Relaxed point defects in AlLiW2N4 (Pnnm)

Each is one defect in a periodic cell, named by the atoms that it adds and removes. Nearby atoms may have rearranged, and its site needn't be the most stable one. Unless it was free, the lattice is the bulk crystal's, which may come from another functional.

One interstitial H atom (Al8HLi8N32W16), relaxed in r2SCAN with the lattice free:
65
Lattice="-4.9572 -0.0107 -5.7345 0 0 -11.4691 9.8925 -10.219 5.7345" pbc="T T T"
Al -4.941 -0.01 -14.344
W -0.773 -2.618 -12.904
W 3.245 -7.724 -11.473
N 1.684 -6.31 -11.473
Li 0.002 -5.105 -11.473
N -1.553 -1.294 -11.473
Al -0.112 -0.03 -11.473
N 4.154 -9.029 -10.039
N 4.003 -6.399 -10.039
Al 2.478 -5.102 -10.041
N 0.953 -3.819 -10.041
W -0.773 -2.618 -10.042
N 0.791 -1.182 -10.046
N 6.48 -8.936 -8.599
W 3.244 -7.722 -8.604
N 1.679 -6.312 -8.602
Li -0.003 -5.109 -8.605
N 3.27 -3.906 -8.607
W 1.704 -2.497 -8.603
N -1.522 -1.291 -8.624
Al -4.941 -0.01 -8.603
Li -2.417 -0.056 -7.434
N 4.155 -9.021 -7.171
W 5.726 -7.605 -7.173
N 4.008 -6.384 -7.178
Al 2.473 -5.106 -7.171
N 0.946 -3.824 -7.172
W -0.776 -2.608 -7.171
N 0.789 -1.193 -7.172
Li 7.396 -10.218 -7.148
Al 4.935 -10.223 -5.739
N 6.477 -8.931 -5.739
W 3.276 -7.693 -5.739
N 1.683 -6.32 -5.739
Li -0.001 -5.116 -5.739
N 3.267 -3.91 -5.739
W 1.699 -2.497 -5.739
N -1.547 -1.257 -5.739
Li 7.396 -10.218 -4.329
N 4.155 -9.021 -4.307
W 5.726 -7.605 -4.304
N 4.008 -6.384 -4.299
Al 2.473 -5.106 -4.306
N 0.946 -3.824 -4.306
W -0.776 -2.608 -4.306
N 0.789 -1.193 -4.305
Li -2.417 -0.056 -4.044
N 6.48 -8.936 -2.878
W 3.244 -7.722 -2.873
N 1.679 -6.312 -2.876
Li -0.003 -5.109 -2.872
N 3.27 -3.906 -2.87
W 1.704 -2.497 -2.874
N -1.522 -1.291 -2.854
N 4.154 -9.029 -1.438
W 5.725 -7.616 -1.448
N 4.003 -6.399 -1.438
Al 2.478 -5.102 -1.437
N 0.953 -3.819 -1.436
N 0.791 -1.182 -1.431
H 7.017 -9.867 -0.004
N 6.508 -8.975 -0.004
N 3.269 -3.899 -0.004
W 1.705 -2.485 -0.004
W 5.725 -7.616 1.44
